Relaxed structures: Fd-3m Bi2Ru2O7(100) on Pnma NiSi(001)

2 cells of Bi2Ru2O7(100) on 6 of NiSi(001), with [010] along [010]; the film is strained by −0.5% and −2.7% in the plane and +2.2% along its normal. The learned potential PET-MAD placed the film on the substrate, for up to three pairs of terminations. DFT then relaxed up to 6 Å on each side of the interface, with the rest of the substrate held and the rest of the film rigid, and the same atoms of each slab alone.

The interface (20 Bi, 60 Ni, 70 O, 20 Ru and 60 Si atoms), relaxed in r2SCAN+rVV10:
230
Lattice="9.9855 0 0 0 10.218 0 0 0 40.32" pbc="T T F"
Si 2.498 0.936 6.968
Si 5.826 0.936 6.968
Si 9.155 0.936 6.968
Si 2.498 6.045 6.968
Si 5.826 6.045 6.968
Si 9.155 6.045 6.968
Ni 0.832 2.421 7.385
Ni 4.16 2.421 7.385
Ni 7.489 2.421 7.385
Ni 0.832 7.53 7.385
Ni 4.16 7.53 7.385
Ni 7.489 7.53 7.385
Ni 0.833 5.022 8.047
Ni 4.161 5.022 8.047
Ni 7.49 5.022 8.047
Ni 0.833 10.131 8.047
Ni 4.161 10.131 8.047
Ni 7.49 10.131 8.047
Si 2.496 3.463 8.522
Si 5.825 3.463 8.522
Si 9.153 3.463 8.522
Si 2.496 8.572 8.522
Si 5.825 8.572 8.522
Si 9.153 8.572 8.522
Si 0.832 1.612 9.539
Si 4.161 1.612 9.539
Si 7.489 1.612 9.539
Si 0.832 6.721 9.539
Si 4.161 6.721 9.539
Si 7.489 6.721 9.539
Ni 2.496 0.024 10.094
Ni 5.825 0.024 10.094
Ni 9.153 0.024 10.094
Ni 2.496 5.133 10.094
Ni 5.825 5.133 10.094
Ni 9.153 5.133 10.094
Ni 2.496 2.599 10.755
Ni 5.825 2.599 10.755
Ni 9.153 2.599 10.755
Ni 2.496 7.708 10.755
Ni 5.825 7.708 10.755
Ni 9.153 7.708 10.755
Si 0.833 4.193 11.352
Si 4.161 4.193 11.352
Si 7.49 4.193 11.352
Si 0.833 9.302 11.352
Si 4.161 9.302 11.352
Si 7.49 9.302 11.352
Si 2.496 0.914 12.266
Si 5.825 0.914 12.266
Si 9.153 0.914 12.266
Si 2.496 6.023 12.266
Si 5.825 6.023 12.266
Si 9.153 6.023 12.266
Ni 0.832 2.513 12.855
Ni 4.161 2.513 12.855
Ni 7.489 2.513 12.855
Ni 0.832 7.622 12.855
Ni 4.161 7.622 12.855
Ni 7.489 7.622 12.855
Ni 0.832 5.068 13.537
Ni 4.161 5.068 13.537
Ni 7.489 5.068 13.537
Ni 0.832 10.177 13.537
Ni 4.161 10.177 13.537
Ni 7.489 10.177 13.537
Si 2.496 3.469 14.126
Si 5.825 3.469 14.126
Si 9.153 3.469 14.126
Si 2.496 8.578 14.126
Si 5.825 8.578 14.126
Si 9.153 8.578 14.126
Si 0.844 1.652 15.027
Si 4.137 1.631 15.072
Si 7.5 1.63 15.074
Si 4.139 6.699 15.053
Si 7.495 6.726 15.071
Si 0.836 6.755 15.125
Ni 2.471 0.036 15.649
Ni 9.233 0.046 15.609
Ni 2.441 5.099 15.638
Ni 5.856 5.127 15.573
Ni 5.784 0.054 15.677
Ni 9.179 5.124 15.666
Ni 5.777 7.72 16.241
Ni 2.467 2.55 16.321
Ni 5.816 2.58 16.303
Ni 9.182 2.656 16.306
Ni 2.636 7.718 16.345
Ni 9.028 7.724 16.363
Si 4.126 4.147 16.863
Si 0.87 9.066 16.933
Si 7.478 9.368 16.852
Si 7.509 4.163 16.986
Si 4.15 9.293 16.99
Si 0.856 4.207 17.054
Ni 0.841 6.453 17.428
Si 9.401 0.956 17.689
Si 5.798 5.972 17.682
Si 2.308 0.746 17.92
Si 5.928 1.029 17.942
Ni 7.249 7.698 18.302
Ni 0.965 2.441 18.429
Ni 4.015 2.46 18.436
Ni 7.623 2.44 18.492
Ni 4.49 7.644 18.54
Si 8.922 6.217 18.612
Ni 4.219 4.962 18.987
Si 2.469 6.423 18.992
Si 9.551 8.551 18.97
Ni 2.082 8.698 18.965
Ni 4.094 10.165 19.044
Ni 7.907 10.194 18.992
Ni 7.168 4.9 19.129
Ni 0.706 4.744 19.227
Si 6.14 8.988 19.744
Si 2.522 3.536 19.814
Si 5.666 3.369 19.869
Ru 5.824 1.099 20.336
Ru 0.532 6.938 20.355
Bi 9.748 1.192 20.505
Bi 5.334 6.305 20.861
Si 2.971 9.206 21.044
Si 8.134 4.26 21.091
O 4.096 0.245 21.201
O 9.589 5.077 21.188
O 6.504 8.31 21.198
O 2.335 3.256 21.389
O 5.378 3.05 21.463
O 8.633 2.797 21.74
O 3.735 8.03 21.932
O 1.79 9.954 21.913
O 1.78 6.068 22.034
O 9.783 7.839 22.052
O 6.645 0.72 22.156
O 7.168 4.954 22.25
O 9.334 0.329 22.723
O 4.418 5.51 22.739
Bi 0.888 4.356 22.914
Bi 2.859 1.602 23.223
Bi 8.133 6.971 23.224
Bi 5.717 9.274 23.232
Ru 8.002 1.531 23.334
Ru 3.05 6.728 23.339
Ru 0.536 9.201 23.285
Ru 5.644 4.122 23.355
O 4.285 0.343 24.236
O 6.795 2.8 24.189
O 9.327 5.503 24.167
O 1.773 7.949 24.179
O 1.427 0.307 24.519
O 4.282 3.256 24.477
O 7.21 0.272 24.621
O 2.246 5.41 24.581
O 9.295 8.386 24.614
O 9.229 2.295 24.657
O 6.29 5.271 24.729
O 4.262 7.461 24.655
O 1.903 2.754 25.066
O 6.838 7.925 25.102
Bi 5.527 1.603 25.827
Bi 0.585 6.639 25.835
Ru 0.58 1.591 25.85
Ru 3.067 4.113 25.861
Bi 8.12 4.127 25.853
Ru 5.569 6.673 25.88
Ru 8.055 9.233 25.916
Bi 3.102 9.273 25.915
O 9.333 0.281 26.693
O 4.34 5.391 26.693
O 1.857 0.795 27.125
O 6.812 2.858 27.143
O 9.81 2.861 27.14
O 6.85 5.904 27.125
O 1.819 7.967 27.143
O 4.817 7.97 27.14
O 3.829 2.89 27.196
O 1.832 4.906 27.156
O 8.822 7.999 27.196
O 6.824 10.015 27.156
O 4.299 0.261 27.64
O 9.292 5.37 27.64
Ru 0.628 4.093 28.449
Ru 5.621 9.202 28.449
Bi 8.096 1.515 28.524
Ru 3.047 1.582 28.457
Bi 5.465 4.091 28.502
Bi 3.103 6.624 28.524
Ru 8.04 6.691 28.457
Bi 0.473 9.2 28.502
O 1.832 2.839 29.122
O 6.825 7.948 29.122
O 2.348 0.229 29.626
O 4.399 2.327 29.637
O 7.341 5.338 29.626
O 9.391 7.436 29.637
O 6.431 0.287 29.712
O 9.325 3.252 29.707
O 1.438 5.396 29.712
O 4.332 8.361 29.707
O 9.279 0.308 30.03
O 4.287 5.417 30.03
O 6.818 2.841 30.148
O 1.825 7.95 30.148
Ru 5.588 1.552 30.945
Ru 8.068 4.128 30.903
Ru 0.595 6.661 30.945
Ru 3.075 9.236 30.903
Bi 0.468 1.665 31.496
Bi 2.961 4.198 31.476
Bi 5.46 6.774 31.496
Bi 7.954 9.307 31.476
O 4.392 0.216 31.589
O 9.385 5.325 31.589
O 4.826 2.667 32.344
O 6.991 4.941 32.331
O 9.818 7.776 32.344
O 1.998 10.05 32.331
O 6.711 0.651 32.379
O 8.899 2.974 32.363
O 1.718 5.76 32.379
O 3.906 8.083 32.363
O 9.447 0.119 32.862
O 4.454 5.228 32.862
O 1.582 3.07 32.992
O 6.575 8.179 32.992
Ru 5.786 3.924 33.223
Ru 0.793 9.033 33.223
Bi 0.151 4.526 33.423
Bi 5.144 9.635 33.423

The strained slab of Fd-3m Bi2Ru2O7(100) alone (20 Bi, 70 O and 20 Ru atoms), relaxed in r2SCAN+rVV10:
110
Lattice="9.9855 0 0 0 10.218 0 0 0 25.6" pbc="T T F"
Bi 0.234 1.165 6.512
Bi 5.227 6.274 6.512
Ru 5.803 1.764 6.792
Ru 0.81 6.873 6.792
O 1.661 2.605 7.038
O 6.654 7.713 7.038
O 4.488 0.448 7.144
O 9.481 5.558 7.144
O 7.096 0.764 7.525
O 4.879 3.102 7.533
O 2.103 5.873 7.525
O 9.872 8.211 7.533
O 8.983 2.72 7.6
O 6.763 5.041 7.622
O 3.989 7.83 7.6
O 1.771 10.149 7.622
O 9.41 0.355 8.328
O 4.417 5.465 8.328
Bi 2.992 1.46 8.542
Bi 0.522 3.996 8.494
Bi 7.985 6.569 8.542
Bi 5.514 9.105 8.494
Ru 8.104 1.556 9.029
Ru 5.594 4.132 9.033
Ru 3.111 6.665 9.029
Ru 0.601 9.241 9.033
O 6.788 2.781 9.685
O 1.795 7.89 9.685
O 4.321 0.221 9.975
O 9.314 5.33 9.975
O 9.315 2.393 10.249
O 4.322 7.502 10.249
O 1.434 0.254 10.261
O 7.338 0.34 10.31
O 4.389 3.34 10.305
O 2.345 5.449 10.31
O 6.427 5.363 10.261
O 9.382 8.449 10.305
O 1.834 2.834 10.813
O 6.827 7.943 10.813
Bi 5.584 1.54 11.392
Bi 0.591 6.649 11.392
Ru 0.62 1.572 11.521
Ru 3.057 4.088 11.525
Bi 8.149 4.168 11.532
Ru 5.613 6.681 11.521
Ru 8.05 9.197 11.525
Bi 3.156 9.277 11.532
O 9.339 0.253 12.338
O 4.346 5.362 12.338
O 1.863 0.767 12.77
O 6.818 2.829 12.788
O 9.816 2.833 12.786
O 3.836 2.862 12.841
O 1.838 4.878 12.801
O 6.856 5.876 12.77
O 1.826 7.939 12.788
O 4.823 7.941 12.786
O 8.828 7.971 12.841
O 6.831 9.987 12.801
O 4.305 0.233 13.285
O 9.298 5.342 13.285
Ru 3.054 1.554 14.102
Ru 0.634 4.065 14.094
Bi 5.472 4.063 14.147
Ru 8.046 6.662 14.102
Bi 0.479 9.172 14.147
Ru 5.627 9.174 14.094
Bi 8.102 1.487 14.169
Bi 3.11 6.596 14.169
O 1.838 2.811 14.767
O 6.831 7.92 14.767
O 2.354 0.201 15.271
O 4.405 2.299 15.282
O 7.347 5.309 15.271
O 9.398 7.408 15.282
O 6.437 0.259 15.357
O 9.331 3.224 15.352
O 1.444 5.368 15.357
O 4.338 8.332 15.352
O 9.285 0.28 15.675
O 4.293 5.389 15.675
O 6.824 2.813 15.793
O 1.831 7.922 15.793
Ru 8.074 4.099 16.548
Ru 3.081 9.208 16.548
Ru 5.594 1.524 16.59
Ru 0.601 6.633 16.59
Bi 0.474 1.637 17.141
Bi 2.967 4.17 17.121
Bi 5.467 6.746 17.141
Bi 7.96 9.279 17.121
O 4.399 0.188 17.234
O 9.391 5.297 17.234
O 6.718 0.623 18.024
O 4.832 2.639 17.989
O 8.905 2.946 18.008
O 6.997 4.913 17.977
O 1.725 5.732 18.024
O 9.825 7.748 17.989
O 3.912 8.055 18.008
O 2.005 10.022 17.977
O 9.453 0.091 18.508
O 4.461 5.2 18.508
O 1.588 3.042 18.637
O 6.581 8.151 18.637
Ru 5.793 3.896 18.868
Ru 0.8 9.005 18.868
Bi 0.157 4.498 19.068
Bi 5.15 9.607 19.068
